Relaxed point defects in NbTaO5 (C2)

Each is one defect in a periodic cell, named by the atoms that it adds and removes. Nearby atoms may have rearranged, and its site needn't be the most stable one. Unless it was free, the lattice is the bulk crystal's, which may come from another functional.

F in place of one O atom (FNb10O49Ta10, atomic moments summing to 0.9 μB), loosely relaxed in r2SCAN:
70
Lattice="6.4049 -7.3171 0.0295 -7.7823 -2.439 5.3487 -5.0275 -7.3171 -5.4078" pbc="T T T"
O -1.404 -10.115 -4.729
O -3.934 -9.486 -4.223
O -0.392 -12.46 -3.88
O -2.893 -11.851 -3.358
O -2.898 -6.977 -3.349
Ta -1.085 -10.936 -2.752
Ta -7.48 -8.498 -2.779
Ta -1.098 -6.057 -2.77
Ta -3.894 -13.378 -2.659
O 0.71 -10.265 -2.674
Ta -3.92 -8.495 -2.675
O -5.705 -7.799 -2.728
Ta 2.519 -10.894 -2.642
O -2.117 -14.29 -2.069
O -2.114 -9.402 -2.068
O -2.154 -4.553 -2.05
O -4.626 -10.018 -1.562
F -4.669 -5.183 -1.576
O -4.622 -14.899 -1.539
O 1.788 -7.615 -1.502
O -1.087 -11.9 -1.205
O -7.486 -9.481 -1.228
O -1.083 -7.045 -1.208
O -1.112 -2.177 -1.216
O -3.626 -12.553 -0.689
O 2.765 -10.16 -0.657
O -10.01 -10.12 -0.727
O -3.613 -7.67 -0.704
O 2.792 -5.253 -0.656
Nb -1.767 -13.427 -0.051
Nb -8.165 -10.998 -0.074
Nb -1.755 -8.548 -0.063
O -6.394 -16.633 -0.023
O -6.396 -11.739 -0.036
Nb -4.62 -10.979 -0.009
O 0.004 -9.313 0.006
Nb -11.022 -8.547 -0.016
O -6.415 -6.846 -0.046
Nb 4.653 -6.127 -0.017
O 0.01 -4.436 -0.01
Nb -1.764 -3.693 -0.04
Nb 1.781 -3.685 0.037
Nb 1.781 -8.58 0.071
Nb -4.615 -6.237 0.215
O -9.21 -7.695 0.646
O -2.792 -10.104 0.66
O 3.619 -7.685 0.686
O -2.769 -5.234 0.674
O -5.323 -14.374 1.194
O -5.317 -9.493 1.173
O 1.087 -7.057 1.201
O -5.311 -4.595 1.161
O -1.764 -12.437 1.504
O -8.168 -10.027 1.481
O -1.775 -7.57 1.493
O -1.769 -2.7 1.504
O -4.285 -11.849 2.018
O -4.27 -2.098 2.026
O -4.266 -6.994 2.085
Ta -2.441 -10.927 2.622
Ta -2.424 -6.048 2.643
O -0.667 -10.235 2.709
Ta -5.328 -8.544 2.749
O -7.092 -7.806 2.671
O -0.655 -5.354 2.702
Ta -5.288 -3.626 2.727
O -3.486 -9.414 3.316
O -3.483 -4.537 3.312
O -5.992 -5.161 3.826
O -2.445 -7.045 4.185

F in place of one O atom (FNb24O119Ta24, charge +1), loosely relaxed in r2SCAN:
168
Lattice="-12.8098 0 -0.0591 -3.6502 7.3171 -10.7861 -3.6502 -7.3171 -10.7861" pbc="T T T"
O -10.097 -0.362 -20.915
O -12.626 0.279 -20.409
O -15.49 -0.268 -20.084
O -17.996 0.343 -19.564
Ta -16.191 1.251 -18.971
Ta -19.02 -1.183 -18.891
Ta -9.785 -1.175 -18.944
O -7.996 -0.488 -18.883
Ta -12.616 1.254 -18.853
O -17.214 -2.085 -18.273
O -10.81 0.348 -18.257
O -13.313 -0.272 -17.732
F -6.946 2.128 -17.704
O -9.772 -2.16 -17.39
O -16.183 0.277 -17.412
O -9.761 2.714 -17.388
O -12.298 -2.799 -16.885
O -12.297 2.08 -16.877
O -5.912 -0.333 -16.849
Nb -16.846 -1.243 -16.267
O -15.086 -1.987 -16.211
Nb -13.31 -1.239 -16.178
O -8.668 0.466 -16.215
Nb -10.49 1.228 -16.243
O -15.089 2.897 -16.226
Nb -13.322 3.664 -16.175
Nb -6.921 1.09 -15.944
O -17.88 -2.792 -15.562
O -17.883 2.074 -15.555
O -11.466 -0.358 -15.536
O -7.595 -2.166 -14.986
O -13.988 0.285 -15.033
O -7.595 2.73 -15.023
O -10.459 -2.708 -14.686
O -16.881 -0.26 -14.715
O -10.458 2.171 -14.682
O -16.864 4.611 -14.719
O -12.964 -2.089 -14.159
O -12.951 2.797 -14.166
O -6.56 -4.531 -14.131
O -6.587 0.342 -14.135
Ta -11.163 -1.187 -13.563
Ta -11.157 3.718 -13.561
O -9.37 -5.369 -13.501
Ta -13.987 -3.618 -13.471
Ta -4.751 -3.625 -13.533
O -15.776 -2.929 -13.533
O -9.37 -0.497 -13.503
Ta -13.957 1.269 -13.48
Ta -4.701 1.282 -13.524
O -15.75 1.973 -13.525
O -9.363 4.391 -13.51
Ta -7.612 -1.247 -13.395
Ta -7.577 3.71 -13.444
O -12.183 -4.527 -12.87
O -12.177 0.351 -12.879
O -5.773 2.781 -12.86
O -12.18 5.234 -12.874
O -5.779 -2.097 -12.841
O -14.693 -0.262 -12.381
O -14.683 4.612 -12.355
O -14.692 -5.138 -12.341
O -8.306 -2.741 -12.318
O -8.274 2.164 -12.343
O -4.746 -4.602 -11.979
O -11.146 -2.162 -12.008
O -4.742 0.276 -11.989
O -11.144 2.723 -12.015
O -4.745 5.154 -11.99
O -7.273 -5.244 -11.469
O -13.676 -2.79 -11.504
O -7.27 -0.367 -11.477
O -13.667 2.079 -11.507
O -7.271 4.512 -11.488
Nb -11.838 -3.673 -10.857
Nb -11.823 1.212 -10.857
Nb -11.83 6.085 -10.859
O -3.655 -6.867 -10.785
Nb -14.697 -6.112 -10.792
Nb -5.424 -6.118 -10.828
O -10.065 -4.432 -10.8
O -16.458 -1.98 -10.843
Nb -14.692 -1.213 -10.825
Nb -5.424 -1.24 -10.826
O -10.054 0.457 -10.818
Nb -8.284 1.212 -10.777
O -3.653 2.891 -10.794
Nb -14.69 3.64 -10.806
Nb -5.422 3.646 -10.831
O -10.061 5.333 -10.817
Nb -8.287 6.081 -10.773
Nb -8.295 -3.702 -10.738
O -12.844 -0.357 -10.157
O -12.851 4.523 -10.153
O -12.853 -5.233 -10.144
O -6.439 -2.804 -10.121
O -6.439 2.078 -10.133
O -15.37 0.285 -9.659
O -15.383 5.153 -9.652
O -15.376 -4.61 -9.614
O -8.965 -2.166 -9.616
O -8.967 2.718 -9.626
O -5.429 -5.151 -9.273
O -11.844 -2.701 -9.304
O -5.426 -0.269 -9.277
O -11.833 2.176 -9.303
O -5.431 4.61 -9.278
O -14.348 -2.075 -8.801
O -7.929 0.349 -8.761
O -14.341 2.79 -8.785
O -7.938 5.225 -8.758
O -7.935 -4.534 -8.746
Ta -6.116 -3.616 -8.156
Ta -12.508 -1.155 -8.192
Ta -6.129 1.266 -8.159
Ta -12.539 3.707 -8.184
O -10.756 -5.371 -8.118
Ta -15.311 -3.558 -8.107
O -4.323 -2.958 -8.069
Ta -8.938 -1.173 -8.066
O -10.731 -0.48 -8.121
Ta -15.36 1.264 -8.101
O -4.339 1.948 -8.099
Ta -8.959 3.701 -8.07
O -10.748 4.388 -8.124
O -13.603 -4.553 -7.484
O -7.146 -2.093 -7.47
O -13.553 0.351 -7.505
O -7.153 2.788 -7.472
O -9.658 -2.704 -6.95
O -3.246 -0.278 -6.925
O -9.657 2.171 -6.948
O -3.256 4.617 -6.908
O -12.548 -2.168 -6.653
O -6.118 0.28 -6.607
O -12.529 2.72 -6.633
O -2.267 -2.834 -6.071
O -8.644 -0.359 -6.099
O -2.244 2.076 -6.071
Nb -13.212 -3.677 -5.48
Nb -6.801 -1.227 -5.45
Nb -13.204 1.202 -5.484
Nb -6.802 3.641 -5.455
O -5.031 -1.982 -5.405
Nb -3.263 -1.23 -5.363
O -11.435 0.453 -5.441
Nb -9.663 1.207 -5.393
O -5.03 2.893 -5.406
Nb -3.257 3.634 -5.364
O -14.224 -0.365 -4.784
O -7.82 -2.796 -4.749
O -7.82 2.08 -4.746
O -10.35 -2.155 -4.24
O -3.943 0.278 -4.215
O -10.348 2.715 -4.237
O -6.808 -0.266 -3.895
O -13.215 2.169 -3.93
O -2.908 -2.092 -3.35
O -9.314 0.35 -3.374
Ta -1.104 -1.171 -2.751
Ta -7.51 1.265 -2.776
Ta -10.338 -1.167 -2.682
O -12.126 -0.485 -2.749
Ta -3.932 1.262 -2.658
O -2.126 0.349 -2.063
O -4.631 -0.271 -1.541
O -7.502 0.283 -1.222
O -10.029 -0.355 -0.716

F in place of one O atom (FNb10O49Ta10, charge +1), loosely relaxed in HSE06:
70
Lattice="6.4049 -7.3171 0.0295 -7.7823 -2.439 5.3487 -5.0275 -7.3171 -5.4078" pbc="T T T"
O -1.406 -10.102 -4.72
O -3.923 -9.492 -4.205
O -0.404 -12.452 -3.902
O -2.891 -11.858 -3.365
O -2.895 -6.978 -3.366
Ta -1.088 -10.932 -2.761
Ta -7.487 -8.497 -2.789
Ta -1.109 -6.067 -2.762
Ta -3.885 -13.38 -2.666
O 0.712 -10.31 -2.666
Ta -3.913 -8.493 -2.677
O -5.705 -7.829 -2.732
Ta 2.535 -10.88 -2.642
O -2.114 -14.293 -2.066
O -2.12 -9.41 -2.056
O -2.163 -4.559 -2.047
O -4.608 -14.883 -1.514
O -4.615 -10.005 -1.532
O 1.778 -7.629 -1.494
F -4.648 -5.182 -1.518
O -7.502 -9.488 -1.255
O -1.101 -11.926 -1.223
O -1.107 -7.052 -1.221
O -1.132 -2.185 -1.242
O -3.605 -12.537 -0.695
O -10.015 -10.102 -0.736
O 2.766 -10.15 -0.666
O -3.634 -7.64 -0.698
O 2.787 -5.24 -0.673
Nb -1.805 -13.402 -0.056
Nb -8.179 -10.983 -0.082
Nb -1.767 -8.551 -0.059
O -6.382 -6.804 -0.06
O -6.401 -16.579 -0.043
O -6.4 -11.694 -0.033
Nb -4.632 -10.962 -0.002
O -0.002 -9.272 0.014
Nb -11.037 -8.538 -0.017
Nb 4.633 -6.112 -0.019
O 0.004 -4.387 -0.011
Nb -1.771 -3.682 -0.049
Nb 1.781 -3.668 0.04
Nb 1.776 -8.575 0.077
Nb -4.636 -6.225 0.221
O -9.185 -7.652 0.631
O -2.791 -10.098 0.663
O 3.611 -7.672 0.682
O -2.799 -5.234 0.669
O -5.292 -14.384 1.216
O -5.301 -9.486 1.191
O 1.099 -7.064 1.21
O -5.298 -4.603 1.167
O -1.789 -12.445 1.479
O -8.19 -10.012 1.451
O -1.806 -7.564 1.471
O -1.783 -2.697 1.471
O -4.286 -11.846 2.003
O -4.31 -6.986 2.009
O -4.273 -2.106 2.014
Ta -2.452 -10.915 2.622
Ta -2.419 -6.044 2.635
O -0.67 -10.273 2.7
O -7.095 -7.845 2.665
O -0.657 -5.38 2.704
Ta -5.279 -3.621 2.734
Ta -5.334 -8.569 2.775
O -3.497 -9.417 3.319
O -3.49 -4.545 3.312
O -5.982 -5.152 3.846
O -2.483 -7.054 4.149

F in place of one O atom (FNb10O49Ta10, atomic moments summing to 0.9 μB), loosely relaxed in HSE06:
70
Lattice="6.4049 -7.3171 0.0295 -7.7823 -2.439 5.3487 -5.0275 -7.3171 -5.4078" pbc="T T T"
O -1.408 -10.102 -4.727
O -3.921 -9.496 -4.202
O -0.411 -12.456 -3.906
O -2.897 -11.858 -3.366
O -2.896 -6.985 -3.36
Ta -1.094 -10.94 -2.762
Ta -7.489 -8.493 -2.784
Ta -1.108 -6.062 -2.765
Ta -3.895 -13.374 -2.655
O 0.705 -10.292 -2.684
Ta -3.91 -8.495 -2.67
O -5.705 -7.829 -2.725
Ta 2.516 -10.894 -2.637
O -2.119 -14.29 -2.062
O -2.117 -9.414 -2.065
O -2.166 -4.565 -2.042
F -4.696 -5.181 -1.604
O -4.607 -14.899 -1.517
O -4.618 -10.008 -1.534
O 1.797 -7.614 -1.481
O -1.112 -11.91 -1.223
O -7.505 -9.483 -1.25
O -1.096 -7.057 -1.224
O -1.131 -2.186 -1.246
O -3.636 -12.537 -0.707
O 2.761 -10.156 -0.667
O -10.012 -10.106 -0.728
O -3.603 -7.658 -0.714
O 2.787 -5.242 -0.659
Nb -1.757 -13.436 -0.06
Nb -8.186 -10.982 -0.079
Nb -1.766 -8.549 -0.064
O -6.398 -16.587 -0.024
O -6.406 -11.691 -0.047
Nb -4.629 -10.98 -0.008
O 0.004 -9.273 0.006
Nb -11.028 -8.53 -0.002
O -6.447 -6.814 -0.036
Nb 4.642 -6.119 -0.026
O 0.008 -4.384 -0.011
Nb -1.77 -3.68 -0.043
Nb 1.786 -3.673 0.039
Nb 1.778 -8.564 0.074
Nb -4.59 -6.209 0.194
O -9.205 -7.679 0.646
O -2.795 -10.095 0.657
O 3.616 -7.674 0.689
O -2.743 -5.216 0.69
O -5.301 -14.373 1.201
O -5.304 -9.497 1.189
O 1.1 -7.066 1.218
O -5.292 -4.601 1.177
O -1.789 -12.432 1.476
O -8.183 -10.019 1.459
O -1.792 -7.571 1.471
O -1.775 -2.684 1.477
O -4.298 -11.853 2.007
O -4.27 -2.105 2.02
O -4.27 -7.004 2.081
Ta -2.45 -10.934 2.607
Ta -2.447 -6.055 2.638
O -0.671 -10.268 2.704
Ta -5.314 -8.541 2.747
O -7.096 -7.846 2.674
O -0.665 -5.396 2.701
Ta -5.28 -3.622 2.73
O -3.492 -9.423 3.324
O -3.488 -4.543 3.319
O -5.983 -5.151 3.848
O -2.463 -7.055 4.169

F in place of one O atom (FNb10O49Ta10, charge -1), loosely relaxed in HSE06:
70
Lattice="6.4049 -7.3171 0.0295 -7.7823 -2.439 5.3487 -5.0275 -7.3171 -5.4078" pbc="T T T"
O -1.406 -10.098 -4.734
O -3.925 -9.496 -4.202
O -0.409 -12.447 -3.92
O -2.899 -11.854 -3.368
O -2.91 -6.989 -3.352
Ta -1.091 -10.944 -2.77
Ta -7.485 -8.495 -2.803
Ta -1.112 -6.054 -2.787
O 0.705 -10.285 -2.68
Ta -3.921 -8.506 -2.662
O -5.709 -7.82 -2.722
Ta -3.899 -13.375 -2.646
Ta 2.509 -10.908 -2.618
O -2.121 -14.293 -2.064
O -2.115 -9.411 -2.07
O -2.152 -4.554 -2.047
O -4.613 -14.897 -1.511
O -4.621 -10.013 -1.542
O 1.803 -7.586 -1.475
F -4.663 -5.162 -1.538
O -7.508 -9.477 -1.254
O -1.1 -11.903 -1.234
O -1.109 -7.055 -1.239
O -1.118 -2.184 -1.247
O -3.648 -12.542 -0.701
O -10.016 -10.108 -0.727
O 2.766 -10.137 -0.663
O -3.616 -7.674 -0.71
O 2.779 -5.236 -0.658
Nb -1.76 -13.435 -0.072
Nb -8.17 -10.987 -0.091
Nb -1.754 -8.551 -0.085
Nb 4.654 -6.095 -0.061
Nb -1.76 -3.681 -0.054
O -6.403 -16.599 -0.024
O -6.409 -11.701 -0.047
Nb -4.62 -10.975 0.005
O 0.009 -9.26 -0.007
Nb -11.027 -8.541 -0.002
O -6.44 -6.802 -0.023
O 0.012 -4.396 -0.013
Nb 1.786 -3.679 0.041
Nb 1.8 -8.556 0.075
Nb -4.586 -6.265 0.269
O -2.798 -10.094 0.651
O -9.235 -7.697 0.65
O 3.615 -7.658 0.686
O -2.768 -5.196 0.651
O -5.319 -14.387 1.22
O -5.306 -9.516 1.178
O 1.095 -7.064 1.228
O -5.3 -4.62 1.202
O -1.795 -7.554 1.444
O -1.789 -12.422 1.469
O -8.18 -10.016 1.45
O -1.786 -2.675 1.477
O -4.299 -11.868 2.013
O -4.279 -2.099 2.017
O -4.241 -7.013 2.16
Ta -2.456 -10.938 2.6
Ta -2.457 -6.039 2.597
O -0.675 -10.257 2.695
Ta -5.342 -8.534 2.736
O -7.109 -7.823 2.669
O -0.661 -5.396 2.698
Ta -5.293 -3.618 2.733
O -3.488 -9.424 3.313
O -3.484 -4.529 3.312
O -5.985 -5.144 3.85
O -2.456 -7.044 4.151
